Relaxed structures: amorphous Ta48Hf29Ba23 oxide

A learned potential made each cell by melting and quenching, and DFT then relaxed it at 0 K.

A cell of the glass, with its volume free (Ba8Hf10O68Ta16), relaxed in r2SCAN+rVV10:
102
Lattice="11.6341 0 0 0 11.6341 0 0 0 11.6341" pbc="T T T"
Ta 9.885 8.825 0.049
O 5.233 11.046 0.069
O 6.709 8.618 0.169
O 9.903 3.378 0.479
Ta 3.885 9.74 0.55
Ta 3.057 2.62 0.818
O 6.883 2.92 0.835
O 8.787 10.248 0.765
Ta 6.056 1.11 0.887
O 0.189 11.322 1.104
O 11.473 8.546 1.23
Ba 9.628 1.064 1.504
O 5.658 6.123 1.497
O 4.333 1.36 1.777
O 9.143 7.791 1.778
O 4.189 3.904 1.862
Ba 8.467 4.999 1.86
O 11.28 5.767 1.855
O 2.711 6.451 1.875
O 2.624 9.946 2.129
O 7.023 0.471 2.25
O 5.018 9.72 2.205
O 2.122 2.511 2.444
Ta 4.152 5.702 2.615
Hf 0.581 10.029 2.617
Ta 10.706 7.22 2.769
Ba 7.566 9.614 3.059
O 10.388 10.712 3.247
Hf 3.76 2.391 3.701
O 0.358 8.277 3.707
Ta 3.942 10.165 3.716
O 10.612 1.879 3.874
O 5.761 2.798 3.904
O 4.895 6.867 3.981
O 3.511 4.539 4.195
O 9.866 6.37 4.236
O 3.892 0.322 4.256
O 1.085 11.146 4.281
Ta 10.96 0.28 4.674
O 7.702 5.108 4.746
O 5.425 9.461 4.682
O 2.966 8.943 4.853
O 8.697 8.567 5.146
Ta 6.602 3.699 5.288
O 9.326 11.457 5.504
Ta 4.51 7.86 5.601
O 3.233 2.537 5.699
Ba 10.433 3.69 5.813
Hf 8.419 6.757 5.888
Ba 0.793 7.277 6.036
Ta 3.042 4.423 6.114
O 1.239 4.625 6.102
O 7.707 2.587 6.177
O 3.35 6.449 6.183
O 5.318 4.472 6.41
O 0.051 0.958 6.477
O 6.214 7.107 6.498
Hf 9.019 9.867 6.659
Ba 2.682 11.472 6.842
O 9.998 6.087 6.873
O 7.142 10.379 6.931
O 11.062 9.563 6.984
O 4.543 9.021 7.16
O 8.414 8.049 7.707
Hf 6.347 8.842 7.94
O 10.137 2.545 8.131
O 3.407 4.598 8.096
O 7.735 5.435 8.118
O 1.932 8.901 8.082
Ta 10.893 0.843 8.233
Ba 7.073 1.064 8.194
Hf 5.805 5.516 8.183
O 9.432 11.395 8.236
Ta 0.278 9.251 8.648
O 3.216 1.802 8.674
O 11.318 7.466 8.778
O 0.778 11.299 8.813
O 5.726 3.389 8.86
Hf 9.521 6.45 8.862
O 5.932 7.286 9.238
O 6.193 10.229 9.385
Ta 3.762 3.31 9.474
O 10.579 4.94 9.62
O 8.031 2.985 9.919
O 8.736 9.491 10.05
O 11.085 1.352 10.221
Hf 10 3.18 10.213
O 5.035 5.15 10.266
O 11.361 9.649 10.555
Ta 6.541 3.772 10.758
O 9.631 7.196 10.823
Ta 7.27 10.23 10.932
O 2.566 3.874 10.963
Hf 0.915 11.533 10.955
O 7.363 0.562 11.095
O 4.822 2.514 11.079
O 2.501 10.287 11.061
O 7.36 5.417 11.174
Hf 5.769 6.916 11.289
Ba 1.048 6.21 11.401
O 2.193 1.296 11.471
O 4.047 8.018 11.507

A cell of the glass, with its volume free (Ba7Hf10O67Ta16), relaxed in r2SCAN+rVV10:
100
Lattice="11.1682 0 0 0 11.1682 0 0 0 11.1682" pbc="T T T"
O 4.181 0.082 0.008
O 7.212 6.961 0.056
O 10.829 2.525 0.255
O 5.684 1.976 0.567
Hf 0.935 8.734 0.573
O 8.023 3.36 0.71
O 9.096 9.253 0.872
O 6.126 10.15 0.875
O 8.678 0.579 1.046
O 2.735 2.585 1.144
O 4.693 7.977 1.214
Ba 9.296 6.494 1.496
Hf 9.508 2.432 1.667
Ta 5.119 0.577 1.816
Hf 6.255 3.686 1.795
O 4.248 4.493 1.8
O 0.896 7.385 2
O 1.117 10.29 2.093
Ta 7.852 9.966 2.283
O 6.573 5.564 2.418
O 9.911 4.281 2.516
O 3.669 10.954 2.72
O 4.903 2.273 2.845
Hf 5.424 7.07 2.841
O 7.18 8.27 2.799
Ta 2.925 3.268 2.906
O 6.578 0.166 2.993
O 1.769 4.706 2.973
O 7.65 3.03 3.225
O 1.732 1.815 3.58
O 10.075 1.943 3.623
O 9.025 10.126 3.618
Hf 1.629 6.635 3.706
Ta 2.044 10.47 3.724
O 3.818 6.185 3.991
O 2.144 8.676 4.129
Ta 9.114 3.936 4.211
O 10.962 6.517 4.518
O 8.2 5.488 4.636
O 5.273 8.183 4.591
O 3.593 3.401 4.748
O 0.648 11.076 4.939
Ta 0.307 1.893 4.973
Ba 8.882 8.047 5.034
Ba 5.935 1.919 5.154
O 10.874 3.82 5.251
O 3.436 10.994 5.457
O 5.711 4.634 5.684
Ta 3.824 5.048 5.677
O 1.924 5.746 5.715
O 8.357 3.113 5.862
O 1.719 2.131 6.309
Ta 0.046 5.82 6.435
Ta 5.255 8.035 6.401
O 10.239 1.415 6.503
O 6.884 7.153 6.65
Hf 7.416 5.09 6.658
O 5.91 9.884 6.762
O 9.339 5.704 6.912
O 4.28 6.503 6.938
O 7.393 0.761 6.992
O 0.127 7.574 7.081
Ta 3.973 10.752 7.195
O 3.606 8.906 7.342
O 8.571 9.258 7.267
O 3.299 4.101 7.367
Ba 0.134 10.313 7.431
Ta 8.733 2.031 7.53
O 4.599 1.489 7.612
Ta 2.713 2.396 7.879
O 7.313 3.455 7.899
O 0.48 5.018 8.123
Ta 7.385 10.365 8.095
O 2.494 0.206 8.232
O 9.146 0.252 8.772
O 7.081 5.681 8.769
Ba 2.303 6.93 8.825
O 1.214 2.48 9.004
O 9.593 2.916 8.959
Ba 9.287 7.323 9.05
O 5.467 10.604 9.093
O 7.248 1.745 9.62
O 5.27 8.098 9.579
O 3.769 2.666 9.719
Hf 5.331 1.352 9.796
O 7.839 9.609 9.845
Hf 7.873 3.833 9.892
Hf 0.042 3.966 9.871
Ta 5.935 6.31 10.14
O 9.491 5.031 10.329
O 4.041 5.933 10.35
O 0.21 7.557 10.425
O 10.971 10.262 10.5
O 1.662 4.723 10.725
Ta 9.167 10.705 10.691
O 6.005 4.405 10.839
O 2.747 9.047 10.868
Ba 1.686 0.819 11.002
Ta 4.689 9.28 10.968
Hf 3.494 4.152 11.098

A cell of the glass, with its volume free (Ba8Hf9O66Ta16), relaxed in r2SCAN+rVV10:
99
Lattice="11.3548 0 0 0 11.3548 0 0 0 11.3548" pbc="T T T"
Ta 0.105 7.139 0.116
Ta 8.549 0.98 0.338
Ba 6.513 5.107 0.327
O 10.142 2.103 0.435
O 4.592 1.545 0.458
O 3.959 5.553 0.662
O 10.244 8.717 0.702
O 6.778 0.28 0.797
O 0.151 11.079 0.93
Ba 2.782 10.812 1.114
O 7.594 2.522 1.246
O 0.154 6.17 1.665
O 9.118 11.266 1.802
O 8.655 4.99 1.916
Ba 6.892 9.332 1.886
Hf 5.696 1.644 2.142
O 1.229 2.341 2.138
Ta 10.988 1.52 2.15
Ta 10.716 9.803 2.362
O 5.969 3.717 2.52
O 6.504 6.775 2.48
O 3.799 9.026 2.641
O 0.914 8.982 2.704
Ba 2.503 4.709 2.788
Ta 8.055 3.572 2.874
O 9.773 2.674 3.089
O 5.429 11.183 3.078
O 11.173 0.063 3.406
O 4.25 2.303 3.698
O 9.705 8.917 3.751
O 6.994 1.927 3.881
Ba 10.231 6.085 3.935
Ta 4.298 9.95 4.094
O 2.85 11.304 4.086
Ta 6.213 6.571 4.261
O 7.379 4.677 4.377
O 4.703 5.38 4.422
O 5.495 8.282 4.558
O 7.568 10.17 4.647
Hf 5.587 3.509 4.737
O 1.826 3.355 4.941
O 7.972 7.174 4.984
Hf 2.854 1.711 5.138
O 1.199 5.908 5.182
O 9.141 0.934 5.439
Ba 0.85 9.814 5.395
Hf 7.127 0.629 5.463
O 10.606 3.629 5.526
Ta 8.632 8.826 5.452
O 3.325 9.288 5.681
O 5.124 11.25 5.829
O 0.806 1.036 5.947
O 4.194 3.167 6.216
O 10.364 8.158 6.234
O 6.685 2.632 6.264
Ta 0.895 4.448 6.323
Ta 10.372 1.928 6.428
Ba 3.48 6.863 6.622
O 6.085 6.1 6.654
O 3.181 1.216 7.137
O 8.217 9.364 7.187
Ta 3.936 10.482 7.209
O 7.466 0.549 7.502
O 2.432 4.544 7.506
O 11.081 5.496 7.556
O 2.087 10.416 7.618
O 0.48 2.8 7.664
O 4.865 8.865 7.682
O 9.222 2.75 7.784
O 8.758 6.721 7.777
O 10.506 0.415 7.89
O 1.178 7.696 7.904
Ta 10.776 7.366 8.009
Hf 1.294 0.903 8.112
Hf 7.277 2.523 8.157
Ta 3.709 3.085 8.152
Ta 7.108 6.149 8.195
Hf 8.688 10.702 8.58
O 5.304 2.221 8.901
O 7.324 4.449 8.988
O 10.342 9.183 9.023
O 4.502 10.953 8.999
O 2.43 2.307 9.246
O 4.272 4.691 9.262
O 6.503 7.206 9.65
Hf 5.369 8.965 9.627
Ba 10.726 3.917 9.687
O 7.04 10.168 9.667
O 3.802 7.582 9.925
O 1.084 11.315 9.907
O 7.594 1.471 9.989
O 10.383 6.629 10.02
Hf 5.644 0.544 10.398
Ta 3.286 5.889 10.369
Ta 11.234 10.092 10.533
O 9.507 11.074 10.493
O 1.429 5.82 10.653
O 1.175 8.682 10.974
O 4.966 10.009 11.275

A cell of the glass, with its volume free (Ba8Hf10O68Ta16), relaxed in r2SCAN+rVV10:
102
Lattice="11.3485 0 0 0 11.3485 0 0 0 11.3485" pbc="T T T"
Hf 4.072 1.606 0.059
O 11.266 7.824 0.06
Hf 10.506 5.777 0.172
Ba 0.416 0.459 0.253
O 6.284 5.651 0.296
O 9.235 1.407 0.386
Hf 4.604 6.94 0.394
Ta 9.299 8.483 0.454
O 3.633 4.787 0.575
O 2.33 2.303 0.774
O 11.16 3.786 0.991
Ta 1.81 4.18 1.092
Hf 3.55 9.768 1.111
O 7.448 3.429 1.245
O 0.96 5.961 1.245
O 5.352 8.659 1.251
Hf 6.72 10.152 1.285
O 4.799 0.028 1.379
Ta 9.319 2.953 1.4
O 2.919 7.609 1.446
O 1.578 9.813 1.388
O 9.388 6.758 1.549
Ta 0.987 8.015 1.672
Hf 5.545 4.274 1.75
O 10.684 9.144 2.026
O 7.218 0.754 2.063
O 4.702 2.404 2.204
O 8.356 9.341 2.191
O 4.76 6.09 2.393
O 10.664 1.714 2.491
O 2.002 3.978 2.892
Ta 5.717 0.942 3.132
O 3.487 9.403 3.175
O 9.039 3.211 3.419
O 6.138 10.318 3.388
Ba 2.126 1.372 3.466
O 6.566 4.457 3.504
O 1.224 7.524 3.519
Ba 7.568 6.942 3.578
Hf 3.585 7.33 3.59
Ta 9.753 9.869 3.57
O 11.223 10.998 4.107
O 8.728 0.051 4.169
Ta 9.983 1.481 4.275
O 5.426 7.931 4.276
O 4.262 0.287 4.396
O 6.345 1.972 4.575
O 9.734 8.507 4.743
Ba 0.701 5.21 4.768
Ta 4.829 9.732 4.771
Ta 7.471 3.531 4.884
O 3.119 6.04 5.09
O 0.098 2.002 5.413
O 3.353 8.538 5.525
O 8.806 2.28 5.626
O 8.047 5.222 5.677
O 2.633 2.017 5.905
Ba 0.833 9.025 5.946
O 5.672 10.175 6.342
O 6.481 3.617 6.584
Hf 3.465 6.914 6.903
Ta 1.314 1.467 7.022
Ba 4.953 1.356 7.087
O 5.42 6.532 7.139
O 11.264 11.272 7.139
O 10.767 5.183 7.294
O 1.482 6.578 7.301
Ta 6.89 5.392 7.388
O 7.954 7.06 7.5
O 2.428 0.251 7.907
Ba 9.589 2.898 7.871
O 0.925 3.055 7.998
O 3.146 4.839 7.995
O 3.191 8.637 8.045
O 10.352 8.583 8.043
Ta 1.146 4.996 8.385
Hf 9.69 6.673 8.408
O 8.505 10.844 8.536
Ba 6.492 9.035 8.579
Ta 10.588 10.385 8.735
O 8.257 4.949 8.778
O 5.807 4.528 8.924
O 4.723 10.883 8.979
Ta 3.088 10.092 9.242
O 0.958 10.112 9.447
O 10.361 0.921 9.459
O 7.675 2.254 9.579
O 3.707 2.444 9.578
O 11.245 5.772 9.621
Ta 3.953 4.394 9.772
O 4.206 6.324 9.912
Ta 8.393 0.599 10.105
O 1.931 4.473 10.17
O 9.188 7.077 10.325
Hf 7.198 4.138 10.48
O 3.705 8.825 10.652
O 9.781 10.093 10.722
O 6.876 11.212 10.884
O 2.965 11.283 10.982
O 5.395 3.258 11.139
O 9.168 4.245 11.159
O 7.522 8.752 11.27

A cell of the glass, with its volume free (Ba7Hf10O67Ta16), relaxed in r2SCAN+rVV10:
100
Lattice="11.2922 0 0 0 11.2922 0 0 0 11.2922" pbc="T T T"
O 3.701 9.098 0.134
Hf 9.798 11.057 0.075
Ta 1.467 1.004 0.229
O 3.277 4.284 0.193
Ta 1.324 4.843 0.329
Hf 5.327 4.755 0.308
O 8.081 7.999 0.534
O 1.13 2.91 0.665
O 7.148 4.068 0.853
O 10.746 9.474 1.3
O 8.4 10.414 1.424
O 11.145 0.558 1.517
O 5.976 8.953 1.502
Ta 7.905 2.517 1.581
O 6.652 1.01 1.826
O 2.208 0.281 1.874
Ta 3.901 9.036 1.939
O 0.947 5.49 1.993
Ta 9.228 8.586 2.125
O 4.991 4.701 2.248
O 9.458 3.075 2.279
O 9.737 6.788 2.27
O 4.077 7.217 2.322
O 2.072 9.035 2.573
Ta 0.723 10.347 2.642
Hf 6.744 10.507 2.7
O 4.684 10.534 2.859
Ba 4.454 1.903 3.136
Ba 0.403 2.8 3.349
Ba 7.462 5.481 3.386
O 7.152 2.861 3.521
Ta 3.702 5.64 3.473
O 8.026 9.001 3.518
Hf 0.176 6.725 3.604
O 10.826 8.764 3.582
O 2.959 3.91 3.821
O 2.09 6.489 4.17
O 10.427 5.157 4.265
O 0.765 11.156 4.293
O 6.926 0.196 4.572
O 4.906 5.869 4.796
O 9.859 1.643 4.924
Hf 7.903 2.096 5.239
O 5.371 9.226 5.275
O 3.927 0.391 5.49
O 8.4 6.782 5.698
O 8.488 3.995 5.791
O 11.248 6.965 5.764
Ba 9.595 9.819 5.752
O 1.394 1.984 5.916
O 1.776 9.317 5.931
Ta 9.642 5.471 6.036
Ta 5.599 10.841 5.978
Hf 2.022 0.097 6.131
O 6.213 1.943 6.407
Ba 2.867 4.297 6.419
Hf 10.757 2.008 6.694
O 0.02 4.108 6.682
Ba 5.879 7.199 6.888
Ta 1.219 7.864 6.904
O 7.325 10.257 7.005
O 2.999 6.996 7.134
O 0.048 0.138 7.234
O 8.804 1.447 7.187
O 5.595 4.605 7.16
O 11.065 8.778 7.769
O 5.044 10.473 7.887
Ta 5.971 3.05 7.993
O 9.711 5.617 8.015
O 4.01 2.503 8.065
O 2.492 11.088 8.07
O 1.037 6.205 8.365
Ta 11.236 4.558 8.624
O 10.407 2.803 8.686
O 7.633 3.571 8.788
O 2.031 8.701 8.847
Ta 6.92 10.576 8.842
O 6.617 1.185 8.939
Hf 0.606 10.384 8.942
O 3.73 5.172 9.073
Hf 8.614 1.917 9.183
O 1.632 3.657 9.196
Ta 2.946 6.842 9.151
O 4.5 8.007 9.287
O 7.342 8.597 9.336
Hf 3.664 9.967 9.445
O 8.628 11.091 9.551
Ta 3.413 3.162 9.727
Ba 9.774 7.371 9.911
O 5.338 3.405 10.065
O 11.29 0.809 10.219
O 10.559 9.64 10.189
O 5.676 10.184 10.346
O 11.008 4.995 10.548
O 1.999 10.682 10.535
O 3.181 1.621 10.779
O 2.03 6.475 10.812
Ta 6.329 8.349 10.986
O 5.792 6.559 11.069
O 8.736 1.68 11.285

A cell of the glass, with its volume free (Ba8Hf9O66Ta16), relaxed in r2SCAN+rVV10:
99
Lattice="11.4723 0 0 0 11.4723 0 0 0 11.4723" pbc="T T T"
O 3.002 9.644 0.022
O 3.294 2.52 0.21
O 6.527 7.042 0.328
Ta 7.911 2.912 0.427
Ba 4.111 7.516 1.232
O 9.676 2.782 1.311
O 8.071 4.849 1.335
Ta 8.181 6.712 1.321
O 7.776 10.503 1.328
Ta 0.194 5.48 1.426
O 1.257 7.138 1.403
O 1.902 4.665 1.489
O 5.38 0.148 1.596
O 1.13 10.034 1.661
O 4.727 4.031 1.803
O 10.197 6.919 1.814
O 9.969 9.709 1.964
Ta 0.03 8.494 2.129
Hf 2.723 3.025 2.167
O 7.087 2.399 2.351
O 1.008 2.063 2.503
O 7.487 7.09 2.938
Ta 5.882 1.19 3.035
O 11.148 4.613 3.029
Hf 10.559 2.644 3.09
Ta 8.724 10.767 3.126
O 9.989 0.65 3.347
O 3.946 1.673 3.352
O 3.417 7.484 3.707
Ba 6.87 4.708 3.943
O 0.393 8.539 3.902
O 6.983 11.368 3.872
O 2.859 3.881 4.043
Ba 1.258 11.309 3.952
O 9.006 3.252 4.295
O 9.009 9.616 4.463
O 5.816 2.207 4.87
O 11.361 2.623 5.196
Ta 3.842 2.71 5.153
Ba 1.156 5.571 5.173
O 3.714 10.213 5.153
Ta 3.625 8.312 5.295
O 2.752 1.19 5.702
O 4.838 4.286 5.949
Ta 9.562 3.035 6.125
O 10.032 5.096 6.064
O 5.166 7.493 6.06
Ba 7.299 9.263 6.236
O 8.621 1.382 6.327
O 2.178 7.828 6.287
O 0.539 0.136 6.588
O 2.482 3.563 6.617
Hf 6.718 1.828 6.782
Hf 4.064 11.354 6.846
Hf 0.967 1.974 6.894
O 7.844 3.799 6.917
O 6.042 11.423 6.853
O 9.386 7.951 6.979
O 4.55 2.059 7.111
Ba 0.196 9.287 7.243
Ta 9.815 6.264 7.513
O 10.73 2.794 7.681
Ta 4.067 4.106 7.719
O 4.307 9.415 7.789
O 3.259 5.778 7.993
O 0.064 6.542 8.035
Hf 4.871 7.161 8.067
O 5.723 5.165 8.285
O 6.701 7.785 8.499
O 3.023 11.451 8.553
O 6.741 2.384 8.686
O 1.721 2.205 8.829
O 8.606 5.674 8.829
Ta 7.374 4.156 8.965
O 4.133 3.198 9.47
O 1.734 9.443 9.462
O 4.108 7.885 9.763
Ta 3.812 9.856 9.757
Ta 3.085 1.497 9.942
Ba 1.662 6.625 9.991
O 7.863 10.238 10.11
O 4.656 0.269 10.19
O 8.7 3.433 10.195
Hf 6.966 8.382 10.346
Ba 11.016 2.326 10.428
O 6.517 4.45 10.712
O 10.884 11.2 10.726
O 5.524 9.64 10.888
O 1.818 0.578 10.993
O 3.837 5.456 11.032
O 11.258 4.971 11.205
Ta 1.078 10.201 11.152
O 8.733 8.089 11.341
O 11.232 8.802 11.328
Hf 6.476 0.091 11.356
O 8.33 1.077 11.422
Ta 4.755 3.934 11.4
O 6.106 2.169 11.468
Hf 9.378 10.063 11.453
